Relaxed structures: Ni12AgSn3

The amount of Co in Ni12AgSn3 was varied, by putting it in place of one Ni atom (site 1 of 5) in cells of 32 and 16 atoms. In each cell the atoms and the lattice relaxed.

Ni12AgSn3 (P4/mmm), spin-polarized, relaxed in HSE06 (doubtful):
{"group": "P4/mmm", "cell": {"a": 3.73, "c": 14.739}, "sites": [["Ag", "1c", 0.5, 0.5, 0], ["Ni", "1a", 0, 0, 0], ["Ni", "1b", 0, 0, 0.5], ["Ni", "2g", 0, 0, 0.2514], ["Ni", "4i", 0, 0.5, 0.1245], ["Ni", "4i", 0, 0.5, 0.3743], ["Sn", "1d", 0.5, 0.5, 0.5], ["Sn", "2h", 0.5, 0.5, 0.2464]]}

Co substituting for Ni (site 1 of 5) in Ni12AgSn3 (P4/mmm), 4.17% Co, spin-polarized, relaxed in PBEsol:
{"group": "I4/mmm", "cell": {"a": 5.194, "c": 29.244}, "sites": [["Ag", "4c", 0, 0.5, 0], ["Co", "2a", 0, 0, 0], ["Ni", "2b", 0, 0, 0.5], ["Ni", "4e", 0, 0, 0.1249], ["Ni", "4e", 0, 0, 0.2501], ["Ni", "4e", 0, 0, 0.3747], ["Ni", "16m", 0.2494, 0.2494, 0.0611], ["Ni", "16m", 0.2498, 0.2498, 0.1869], ["Sn", "4d", 0, 0.5, 0.25], ["Sn", "8g", 0, 0.5, 0.1232]]}

Co substituting for Ni (site 1 of 5) in Ni12AgSn3 (P4/mmm), 8.33% Co, spin-polarized, relaxed in PBEsol:
{"group": "P4/mmm", "cell": {"a": 3.677, "c": 14.601}, "sites": [["Ag", "1c", 0.5, 0.5, 0], ["Co", "1a", 0, 0, 0], ["Ni", "1b", 0, 0, 0.5], ["Ni", "2g", 0, 0, 0.2505], ["Ni", "4i", 0, 0.5, 0.1215], ["Ni", "4i", 0, 0.5, 0.3738], ["Sn", "1d", 0.5, 0.5, 0.5], ["Sn", "2h", 0.5, 0.5, 0.2463]]}

Co substituting for Ni (site 1 of 5) in Ni12AgSn3 (P4/mmm), 8.33% Co, spin-polarized, relaxed in HSE06 (doubtful):
{"group": "P4/mmm", "cell": {"a": 3.771, "c": 14.51}, "sites": [["Ag", "1c", 0.5, 0.5, 0], ["Co", "1a", 0, 0, 0], ["Ni", "1b", 0, 0, 0.5], ["Ni", "2g", 0, 0, 0.2498], ["Ni", "4i", 0, 0.5, 0.1233], ["Ni", "4i", 0, 0.5, 0.3738], ["Sn", "1d", 0.5, 0.5, 0.5], ["Sn", "2h", 0.5, 0.5, 0.2457]]}
